Relaxed crystal structures

Ca2FeRuB2 (P-4m2), relaxed in r2SCAN+rVV10:
{"group": "P-4m2", "cell": {"a": 3.715, "c": 8.16}, "sites": [["Ca", "2g", 0, 0.5, 0.3001], ["Fe", "1a", 0, 0, 0], ["Ru", "1b", 0.5, 0.5, 0], ["B", "2g", 0, 0.5, 0.8871]]}

Ru2FeSi (Fm-3m), relaxed in r2SCAN+rVV10:
{"group": "Fm-3m", "cell": {"a": 5.859}, "sites": [["Fe", "4a", 0, 0, 0], ["Si", "4b", 0.5, 0.5, 0.5], ["Ru", "8c", 0.25, 0.25, 0.25]]}

MnFeRuSi (F-43m), relaxed in r2SCAN+rVV10:
{"group": "F-43m", "cell": {"a": 5.746}, "sites": [["Mn", "4a", 0, 0, 0], ["Si", "4b", 0.5, 0.5, 0.5], ["Ru", "4c", 0.25, 0.25, 0.25], ["Fe", "4d", 0.75, 0.75, 0.75]]}

VFeRuSi (F-43m), relaxed in r2SCAN+rVV10:
{"group": "F-43m", "cell": {"a": 5.783}, "sites": [["V", "4a", 0, 0, 0], ["Si", "4b", 0.5, 0.5, 0.5], ["Ru", "4c", 0.25, 0.25, 0.25], ["Fe", "4d", 0.75, 0.75, 0.75]]}

Ru2FeAl (Fm-3m), relaxed in r2SCAN+rVV10:
{"group": "Fm-3m", "cell": {"a": 5.924}, "sites": [["Fe", "4a", 0, 0, 0], ["Al", "4b", 0.5, 0.5, 0.5], ["Ru", "8c", 0.25, 0.25, 0.25]]}

FeRuSb (F-43m), relaxed in r2SCAN+rVV10:
{"group": "F-43m", "cell": {"a": 5.988}, "sites": [["Fe", "4a", 0, 0, 0], ["Sb", "4b", 0.5, 0.5, 0.5], ["Ru", "4c", 0.25, 0.25, 0.25]]}

Ru2FeSn (Fm-3m), relaxed in r2SCAN+rVV10:
{"group": "Fm-3m", "cell": {"a": 6.165}, "sites": [["Fe", "4a", 0, 0, 0], ["Sn", "4b", 0.5, 0.5, 0.5], ["Ru", "8c", 0.25, 0.25, 0.25]]}

TiFeRu4Sn2 (I41/amd), relaxed in r2SCAN+rVV10:
{"group": "I4_1/amd", "origin": 1, "cell": {"a": 6.199, "c": 12.4}, "sites": [["Fe", "4a", 0, 0, 0], ["Ti", "4b", 0, 0, 0.5], ["Sn", "8e", 0, 0, 0.2528], ["Ru", "16f", 0.2451, 0.25, 0.125]]}

TiFeRu4Ge2 (I41/amd), relaxed in r2SCAN+rVV10:
{"group": "I4_1/amd", "origin": 1, "cell": {"a": 5.983, "c": 11.969}, "sites": [["Fe", "4a", 0, 0, 0], ["Ti", "4b", 0, 0, 0.5], ["Ge", "8e", 0, 0, 0.2542], ["Ru", "16f", 0.2443, 0.25, 0.125]]}

FeRu4Si3 (Im-3m), relaxed in r2SCAN+rVV10:
{"group": "Im-3m", "cell": {"a": 5.83}, "sites": [["Fe", "2a", 0, 0, 0], ["Si", "6b", 0, 0.5, 0.5], ["Ru", "8c", 0.25, 0.25, 0.25]]}

FeRu4Si3 (I41/amd), relaxed in r2SCAN+rVV10:
{"group": "I4_1/amd", "origin": 1, "cell": {"a": 5.834, "c": 11.653}, "sites": [["Fe", "4a", 0, 0, 0], ["Si", "4b", 0, 0, 0.5], ["Si", "8e", 0, 0, 0.2469], ["Ru", "16f", 0.258, 0.25, 0.125]]}

HfFeRu4Ge2 (I41/amd), relaxed in r2SCAN+rVV10:
{"group": "I4_1/amd", "origin": 1, "cell": {"a": 6.07, "c": 12.145}, "sites": [["Fe", "4a", 0, 0, 0], ["Hf", "4b", 0, 0, 0.5], ["Ge", "8e", 0, 0, 0.2552], ["Ru", "16f", 0.2361, 0.25, 0.125]]}

MgFeRu4Sb2 (I41/amd), relaxed in r2SCAN+rVV10:
{"group": "I4_1/amd", "origin": 1, "cell": {"a": 6.193, "c": 12.377}, "sites": [["Fe", "4a", 0, 0, 0], ["Mg", "4b", 0, 0, 0.5], ["Sb", "8e", 0, 0, 0.2541], ["Ru", "16f", 0.239, 0.25, 0.125]]}

ZrFeRu4Ge2 (I41/amd), relaxed in r2SCAN+rVV10:
{"group": "I4_1/amd", "origin": 1, "cell": {"a": 6.085, "c": 12.173}, "sites": [["Fe", "4a", 0, 0, 0], ["Zr", "4b", 0, 0, 0.5], ["Ge", "8e", 0, 0, 0.2552], ["Ru", "16f", 0.2345, 0.25, 0.125]]}

HfFeRu4Ge2 (I41/amd), relaxed in PBE:
{"group": "I4_1/amd", "origin": 1, "cell": {"a": 6.131, "c": 12.264}, "sites": [["Fe", "4a", 0, 0, 0], ["Hf", "4b", 0, 0, 0.5], ["Ge", "8e", 0, 0, 0.2555], ["Ru", "16f", 0.2351, 0.25, 0.125]]}

HfFeRu4Ge2 (P4/mmm), relaxed in r2SCAN+rVV10:
{"group": "P4/mmm", "cell": {"a": 4.289, "c": 6.084}, "sites": [["Fe", "1a", 0, 0, 0], ["Hf", "1d", 0.5, 0.5, 0.5], ["Ge", "1c", 0.5, 0.5, 0], ["Ge", "1b", 0, 0, 0.5], ["Ru", "4i", 0, 0.5, 0.2382]]}

HfFeRu4Ge2 (R-3m), relaxed in r2SCAN+rVV10:
{"group": "R-3m", "cell": {"a": 4.293, "c": 21.043}, "sites": [["Fe", "3a", 0, 0, 0], ["Hf", "3b", 0, 0, 0.5], ["Ge", "6c", 0, 0, 0.2515], ["Ru", "6c", 0, 0, 0.1218], ["Ru", "6c", 0, 0, 0.3725]]}
